Relaxed structures from a DFT study of Mn on W's site at the 1/2⟨111⟩ edge dislocation in W (Im-3m)

They can include metastable forms and reference structures, such as a clean host or a free molecule. Learned potentials proposed many of the starting structures, and made any amorphous part.

The defect in the dipole's cell (MnW608, net moment 0.7 μB), relaxed in PBEsol with the first 428 atoms held:
609
Lattice="39.8148 0 0 0.4843 31.2347 -2.5757 0 0 7.7272" pbc="T T T"
W 0.711 15.689 -1.291
W 3.355 15.82 -1.294
W 16.659 15.759 -1.286
W 6.01 15.929 -1.294
W 14.012 15.882 -1.284
W 8.679 15.984 -1.291
W 11.351 15.967 -1.287
W 0.592 20.234 -1.29
W 3.272 20.339 -1.292
W 16.762 20.297 -1.286
W 5.967 20.417 -1.292
W 11.377 20.444 -1.288
W 14.076 20.389 -1.286
W 8.672 20.455 -1.29
W 0.388 24.712 -1.285
W 3.152 24.807 -1.289
W 16.925 24.777 -1.291
W 5.909 24.88 -1.291
W 8.663 24.918 -1.29
W 11.415 24.911 -1.289
W 14.168 24.861 -1.289
W 22.781 28.905 -1.29
W 19.92 29.047 -1.291
W 37.164 28.962 -1.287
W 40.011 29.091 -1.287
W 3.028 29.21 -1.289
W 17.08 29.177 -1.29
W 5.849 29.31 -1.29
W 14.257 29.289 -1.29
W 8.653 29.368 -1.291
W 11.45 29.361 -1.29
W 5.374 9.097 -0.057
W 7.901 9.272 -0.063
W 0.574 0.068 -0.001
W 17.627 0.074 -0.002
W 3.426 0.197 -0.001
W 14.772 0.211 -0.003
W 6.273 0.311 -0.003
W 11.928 0.324 0
W 9.102 0.365 -0.002
W 26.237 4.12 -0.001
W 29.012 4.095 0
W 31.789 4.123 0.001
W 23.455 4.192 0
W 34.573 4.195 0
W 20.657 4.295 0.002
W 37.372 4.295 -0.003
W 0.37 4.408 -0.006
W 17.84 4.415 0.005
W 3.21 4.536 -0.01
W 14.991 4.553 0.006
W 6.105 4.687 -0.01
W 12.079 4.715 -0.001
W 9.093 4.819 0
W 23.569 8.638 -0.002
W 26.292 8.576 -0.002
W 29.019 8.553 -0.001
W 31.748 8.574 0.001
W 34.474 8.634 0.002
W 20.855 8.729 0.001
W 37.193 8.722 -0.002
W 18.154 8.838 0.008
W 39.901 8.827 -0.008
W 2.76 8.949 -0.023
W 15.489 8.968 0.026
W 10.375 9.293 0.041
W 18.364 13.384 -0.001
W 39.701 13.363 0
W 2.523 13.502 -0.004
W 15.731 13.528 0.002
W 5.157 13.643 -0.005
W 7.801 13.742 -0.004
W 13.098 13.666 0.002
W 10.452 13.753 0
W 2.43 18.047 -0.005
W 5.097 18.148 -0.005
W 15.82 18.071 0.002
W 7.779 18.21 -0.003
W 10.468 18.217 0
W 13.151 18.166 0.002
W 2.308 22.552 -0.002
W 5.031 22.632 -0.004
W 15.933 22.578 -0.001
W 7.758 22.681 -0.003
W 10.486 22.687 -0.001
W 13.212 22.651 0
W 18.875 26.91 -0.005
W 39.164 26.873 0.003
W 2.158 26.983 0
W 16.072 27.02 -0.002
W 4.952 27.076 -0.002
W 7.733 27.134 -0.003
W 10.508 27.145 -0.002
W 13.285 27.104 -0.001
W 27.611 30.897 -0.001
W 30.434 30.887 0.001
W 24.773 30.992 0
W 33.269 30.965 0
W 21.919 31.124 0
W 36.119 31.087 -0.002
W 38.972 31.217 -0.001
W 12.895 9.13 0.063
W 7.845 6.914 1.249
W 25.276 1.925 1.288
W 28.078 1.872 1.288
W 30.875 1.887 1.288
W 22.458 2.027 1.288
W 33.685 1.962 1.288
W 36.509 2.071 1.286
W 19.623 2.152 1.289
W 39.346 2.193 1.285
W 2.385 2.325 1.284
W 16.77 2.29 1.288
W 13.895 2.44 1.286
W 5.261 2.468 1.286
W 8.141 2.579 1.282
W 11.014 2.568 1.288
W 28.098 6.325 1.287
W 30.85 6.332 1.288
W 22.591 6.436 1.289
W 25.346 6.362 1.287
W 33.605 6.383 1.288
W 19.829 6.534 1.292
W 36.365 6.465 1.286
W 17.058 6.646 1.3
W 39.13 6.564 1.281
W 2.091 6.674 1.271
W 4.908 6.789 1.259
W 14.248 6.765 1.31
W 11.331 6.902 1.325
W 36.219 10.936 1.29
W 20.054 11.022 1.287
W 38.894 11.047 1.287
W 17.401 11.149 1.293
W 1.731 11.175 1.279
W 4.355 11.326 1.27
W 14.775 11.3 1.302
W 6.958 11.479 1.267
W 9.565 11.543 1.288
W 12.173 11.461 1.306
W 1.592 15.734 1.284
W 17.539 15.714 1.289
W 14.896 15.844 1.292
W 4.239 15.86 1.281
W 12.24 15.945 1.29
W 6.899 15.955 1.283
W 9.57 15.986 1.287
W 1.483 20.271 1.284
W 17.653 20.261 1.288
W 4.169 20.369 1.283
W 6.868 20.435 1.285
W 12.278 20.431 1.289
W 14.973 20.361 1.29
W 9.574 20.457 1.287
W 1.309 24.746 1.289
W 17.845 24.745 1.283
W 4.072 24.835 1.286
W 15.086 24.836 1.286
W 6.828 24.898 1.285
W 9.58 24.921 1.286
W 12.332 24.899 1.287
W 35.253 28.87 1.289
W 20.871 29.001 1.285
W 38.115 29.006 1.289
W 1.141 29.131 1.288
W 18.025 29.135 1.285
W 3.97 29.246 1.286
W 6.786 29.336 1.285
W 12.383 29.343 1.285
W 15.196 29.255 1.286
W 9.586 29.374 1.285
W 3.644 8.994 2.544
W 6.228 9.16 2.504
W 8.746 9.3 2.54
W 18.579 0.028 2.575
W 1.525 0.112 2.575
W 4.377 0.238 2.574
W 15.724 0.166 2.573
W 7.218 0.338 2.571
W 12.874 0.291 2.574
W 10.042 0.362 2.574
W 27.163 4.106 2.575
W 29.937 4.099 2.576
W 32.716 4.143 2.576
W 24.384 4.164 2.575
W 35.505 4.226 2.575
W 21.591 4.258 2.577
W 38.308 4.331 2.572
W 1.313 4.449 2.568
W 18.781 4.373 2.579
W 15.946 4.505 2.583
W 4.167 4.583 2.566
W 7.089 4.737 2.574
W 13.058 4.661 2.581
W 10.076 4.81 2.566
W 24.476 8.614 2.573
W 27.2 8.563 2.574
W 29.928 8.555 2.576
W 32.656 8.59 2.577
W 21.758 8.696 2.575
W 35.381 8.661 2.577
W 19.052 8.8 2.581
W 38.098 8.755 2.572
W 0.982 8.865 2.564
W 16.375 8.921 2.593
W 13.754 9.07 2.625
W 11.222 9.255 2.642
W 19.244 13.339 2.574
W 37.936 13.276 2.577
W 0.766 13.408 2.574
W 16.608 13.479 2.577
W 3.401 13.55 2.571
W 13.976 13.623 2.578
W 6.037 13.683 2.571
W 11.336 13.732 2.577
W 8.685 13.758 2.573
W 0.66 17.966 2.572
W 16.705 18.033 2.577
W 3.317 18.084 2.57
W 14.043 18.138 2.578
W 5.99 18.174 2.571
W 8.675 18.219 2.573
W 11.364 18.205 2.576
W 0.498 22.487 2.577
W 16.838 22.548 2.574
W 3.215 22.581 2.572
W 14.12 22.63 2.576
W 5.939 22.653 2.572
W 8.667 22.688 2.573
W 11.395 22.68 2.575
W 19.814 26.871 2.57
W 40.102 26.911 2.577
W 3.09 27.016 2.574
W 17.005 26.986 2.572
W 5.88 27.1 2.573
W 8.658 27.144 2.573
W 11.433 27.137 2.574
W 14.212 27.08 2.574
W 28.553 30.881 2.576
W 31.377 30.904 2.578
W 25.72 30.953 2.575
W 34.218 31.004 2.575
W 22.871 31.078 2.576
W 37.07 31.13 2.574
W 20.015 31.216 2.575
W 3.022 6.712 3.841
W 5.87 6.835 3.829
W 5.223 11.382 3.842
W 7.826 11.514 3.846
W 26.212 1.9 3.864
W 29.01 1.869 3.864
W 31.81 1.906 3.864
W 23.399 1.989 3.863
W 34.625 1.996 3.863
W 20.57 2.109 3.864
W 37.454 2.111 3.861
W 0.48 2.236 3.86
W 17.724 2.243 3.864
W 3.342 2.372 3.86
W 14.856 2.39 3.862
W 6.223 2.512 3.862
W 11.973 2.532 3.86
W 9.099 2.584 3.859
W 26.263 6.345 3.862
W 29.015 6.322 3.863
W 31.768 6.345 3.864
W 23.51 6.408 3.863
W 34.524 6.407 3.863
W 20.75 6.499 3.866
W 37.286 6.497 3.86
W 0.238 6.599 3.854
W 17.984 6.607 3.872
W 15.193 6.724 3.884
W 8.96 6.919 3.85
W 12.319 6.864 3.899
W 20.943 10.983 3.861
W 37.113 10.971 3.865
W 18.283 11.105 3.866
W 39.78 11.088 3.86
W 2.609 11.222 3.852
W 15.648 11.246 3.874
W 13.041 11.413 3.883
W 10.437 11.53 3.874
W 39.646 15.643 3.862
W 18.419 15.668 3.863
W 2.473 15.778 3.858
W 15.778 15.802 3.867
W 5.124 15.897 3.857
W 13.127 15.916 3.867
W 7.788 15.974 3.86
W 10.46 15.981 3.864
W 2.377 20.306 3.859
W 15.868 20.331 3.865
W 5.068 20.395 3.859
W 7.77 20.447 3.861
W 13.178 20.412 3.865
W 10.476 20.453 3.863
W 18.767 24.71 3.857
W 39.28 24.678 3.868
W 2.231 24.778 3.863
W 16.005 24.808 3.861
W 4.99 24.859 3.861
W 7.746 24.911 3.861
W 10.498 24.919 3.862
W 13.25 24.882 3.862
W 36.209 28.917 3.865
W 21.824 28.954 3.861
W 39.063 29.049 3.864
W 18.971 29.092 3.86
W 2.086 29.171 3.863
W 16.137 29.217 3.861
W 4.91 29.28 3.861
W 13.319 29.319 3.861
W 7.72 29.356 3.861
W 10.518 29.371 3.861
W 16.676 0.12 5.149
W 5.325 0.277 5.149
W 13.822 0.253 5.149
W 8.161 0.356 5.148
W 36.438 4.259 5.149
W 39.246 4.369 5.146
W 2.259 4.491 5.142
W 5.133 4.634 5.141
W 11.078 4.768 5.137
W 25.384 8.593 5.149
W 39.001 8.79 5.146
W 1.873 8.905 5.135
W 4.513 9.043 5.108
W 7.064 9.223 5.073
W 20.125 13.295 5.148
W 1.645 13.455 5.149
W 4.278 13.598 5.146
W 6.918 13.717 5.147
W 1.544 18.008 5.147
W 4.206 18.118 5.146
W 6.884 18.195 5.147
W 17.742 22.515 5.148
W 4.122 22.608 5.147
W 6.848 22.669 5.148
W 20.755 26.829 5.144
W 17.939 26.949 5.147
W 6.806 27.119 5.148
W 9.583 27.148 5.149
W 15.141 27.052 5.149
W 39.438 0.025 5.15
W 2.475 0.155 5.151
W 10.984 0.347 5.151
W 25.311 4.14 5.151
W 28.088 4.098 5.151
W 30.863 4.108 5.152
W 22.524 4.224 5.152
W 33.644 4.167 5.151
W 19.72 4.334 5.154
W 16.896 4.459 5.158
W 14.028 4.606 5.156
W 8.095 4.783 5.159
W 28.11 8.556 5.15
W 30.838 8.562 5.152
W 33.565 8.611 5.153
W 22.663 8.666 5.15
W 36.287 8.69 5.151
W 19.952 8.763 5.154
W 17.263 8.878 5.163
W 14.616 9.017 5.187
W 12.057 9.2 5.225
W 9.556 9.3 5.156
W 38.819 13.319 5.152
W 17.486 13.431 5.151
W 14.854 13.577 5.154
W 12.218 13.703 5.154
W 9.568 13.762 5.15
W 17.589 17.992 5.153
W 14.932 18.106 5.154
W 9.572 18.221 5.15
W 12.259 18.189 5.153
W 1.403 22.52 5.151
W 15.027 22.606 5.151
W 9.577 22.69 5.15
W 12.304 22.668 5.151
W 38.225 26.834 5.155
W 1.223 26.947 5.152
W 4.022 27.047 5.15
W 12.358 27.123 5.15
W 26.667 30.92 5.15
W 29.493 30.878 5.151
W 32.322 30.931 5.152
W 23.822 31.034 5.152
W 35.168 31.045 5.15
W 20.968 31.17 5.151
W 38.021 31.173 5.15
W 27.145 1.883 6.44
W 29.943 1.875 6.44
W 32.746 1.932 6.439
W 24.338 1.955 6.439
W 35.567 2.032 6.438
W 21.515 2.067 6.44
W 18.675 2.197 6.44
W 38.399 2.151 6.436
W 1.431 2.28 6.436
W 15.814 2.339 6.439
W 4.301 2.42 6.437
W 12.933 2.49 6.436
W 7.182 2.55 6.436
W 10.057 2.582 6.439
W 27.181 6.332 6.438
W 29.933 6.325 6.439
W 24.428 6.383 6.439
W 32.686 6.362 6.44
W 35.444 6.435 6.438
W 21.671 6.467 6.441
W 38.208 6.53 6.435
W 1.163 6.636 6.426
W 18.907 6.569 6.446
W 3.961 6.749 6.413
W 6.849 6.882 6.393
W 21.835 10.947 6.436
W 38.005 11.008 6.439
W 0.849 11.131 6.433
W 19.167 11.063 6.44
W 16.523 11.196 6.447
W 3.483 11.273 6.424
W 6.089 11.435 6.417
W 8.694 11.537 6.429
W 16.128 6.685 6.456
W 13.293 6.811 6.466
W 10.273 6.922 6.451
W 13.906 11.357 6.457
W 11.304 11.501 6.455
W 27.307 19.74 -1.326
W 29.894 19.706 -1.295
W 32.495 19.805 -1.266
W 24.702 19.889 -1.31
W 22.082 20.049 -1.3
W 35.106 19.969 -1.274
W 37.744 20.111 -1.283
W 19.434 20.182 -1.291
W 28.314 24.302 -1.309
W 25.304 24.429 -1.315
W 34.63 24.491 -1.264
W 22.471 24.558 -1.307
W 37.43 24.605 -1.277
W 19.69 24.673 -1.297
W 28.538 28.657 -1.289
W 31.41 28.688 -1.287
W 25.663 28.752 -1.287
W 34.292 28.82 -1.287
W 31.732 24.353 -1.248
W 26.55 22.04 -0.08
W 29.024 13.026 -0.001
W 23.666 13.141 -0.004
W 26.339 13.06 -0.005
W 31.71 13.053 0.003
W 34.388 13.127 0.003
W 37.051 13.236 0.002
W 21.008 13.254 -0.004
W 26.387 17.547 -0.006
W 29.028 17.49 0
W 31.672 17.532 0.006
W 34.312 17.646 0.006
W 23.749 17.671 -0.007
W 21.116 17.815 -0.003
W 36.947 17.789 0.002
W 18.474 17.95 0.001
W 39.591 17.923 -0.002
W 29.044 21.928 -0.009
W 23.989 22.227 -0.04
W 34.077 22.198 0.044
W 36.719 22.336 0.016
W 21.339 22.365 -0.015
W 18.647 22.48 -0.005
W 39.408 22.451 0.004
W 30.492 26.45 -0.009
W 27.519 26.469 0.009
W 24.57 26.636 -0.006
W 33.456 26.603 0.007
W 36.334 26.75 0.007
W 21.701 26.784 -0.008
W 31.528 22.012 0.081
W 25.419 10.834 1.284
W 28.12 10.793 1.286
W 30.826 10.798 1.288
W 33.527 10.85 1.291
W 22.729 10.915 1.284
W 25.474 15.335 1.283
W 28.137 15.27 1.286
W 30.806 15.275 1.291
W 22.822 15.445 1.282
W 33.469 15.35 1.294
W 36.121 15.466 1.292
W 20.18 15.578 1.285
W 38.764 15.599 1.288
W 28.171 19.715 1.293
W 30.758 19.724 1.324
W 25.571 19.83 1.266
W 33.364 19.859 1.311
W 22.958 19.999 1.274
W 35.981 20.02 1.3
W 20.318 20.139 1.283
W 38.627 20.154 1.29
W 29.61 24.305 1.303
W 26.284 24.376 1.254
W 32.72 24.402 1.319
W 23.406 24.518 1.266
W 35.569 24.529 1.308
W 20.614 24.636 1.277
W 38.355 24.642 1.296
W 26.624 28.709 1.288
W 29.496 28.655 1.29
W 32.369 28.727 1.287
W 23.74 28.853 1.287
W 27.382 21.975 2.507
W 24.854 22.174 2.524
W 27.233 13.042 2.572
W 29.92 13.029 2.577
W 24.556 13.109 2.571
W 32.605 13.071 2.579
W 21.892 13.213 2.572
W 35.278 13.16 2.579
W 27.275 17.528 2.579
W 29.903 17.505 2.588
W 24.63 17.626 2.571
W 32.549 17.566 2.585
W 35.189 17.694 2.581
W 21.995 17.768 2.572
W 37.828 17.835 2.577
W 19.356 17.906 2.576
W 29.848 21.9 2.629
W 34.944 22.246 2.608
W 22.228 22.322 2.556
W 19.548 22.443 2.569
W 37.61 22.376 2.587
W 28.518 26.427 2.584
W 31.5 26.498 2.575
W 25.54 26.579 2.569
W 22.651 26.738 2.567
W 34.424 26.657 2.583
W 37.281 26.792 2.582
W 32.355 22.076 2.65
W 26.471 19.779 3.839
W 23.843 19.946 3.846
W 27.269 24.328 3.832
W 24.351 24.476 3.839
W 21.54 24.597 3.85
W 26.318 10.815 3.86
W 29.022 10.788 3.863
W 31.727 10.811 3.865
W 23.624 10.883 3.86
W 34.426 10.875 3.866
W 26.361 15.305 3.859
W 29.026 15.267 3.863
W 31.693 15.294 3.867
W 23.704 15.404 3.857
W 34.354 15.385 3.869
W 21.06 15.533 3.86
W 37.002 15.51 3.866
Mn 29.033 19.67 3.861
W 31.594 19.759 3.887
W 34.222 19.917 3.882
W 21.206 20.095 3.856
W 36.856 20.067 3.871
W 18.546 20.222 3.863
W 39.514 20.195 3.863
W 30.735 24.313 3.888
W 33.681 24.449 3.89
W 36.502 24.567 3.879
W 27.581 28.673 3.862
W 30.452 28.661 3.868
W 24.701 28.803 3.863
W 33.331 28.772 3.864
W 28.128 13.032 5.149
W 25.446 13.081 5.147
W 22.778 13.175 5.147
W 28.154 17.511 5.139
W 30.783 17.516 5.148
W 25.511 17.586 5.141
W 22.873 17.72 5.145
W 20.236 17.861 5.15
W 28.229 21.909 5.086
W 25.719 22.111 5.083
W 23.117 22.276 5.123
W 20.447 22.405 5.141
W 29.499 26.415 5.149
W 26.516 26.524 5.15
W 23.606 26.689 5.144
W 30.816 13.036 5.153
W 33.497 13.098 5.155
W 36.165 13.197 5.154
W 33.431 17.603 5.155
W 36.068 17.741 5.155
W 38.708 17.88 5.15
W 30.691 21.952 5.212
W 33.214 22.143 5.21
W 35.83 22.292 5.173
W 38.507 22.414 5.158
W 32.483 26.55 5.158
W 35.382 26.704 5.159
W 27.219 10.801 6.437
W 29.924 10.791 6.439
W 32.628 10.827 6.442
W 24.521 10.857 6.435
W 35.323 10.905 6.442
W 27.248 15.283 6.435
W 29.915 15.266 6.44
W 32.581 15.32 6.443
W 24.588 15.367 6.432
W 35.238 15.425 6.444
W 21.94 15.488 6.434
W 19.3 15.623 6.438
W 37.884 15.554 6.441
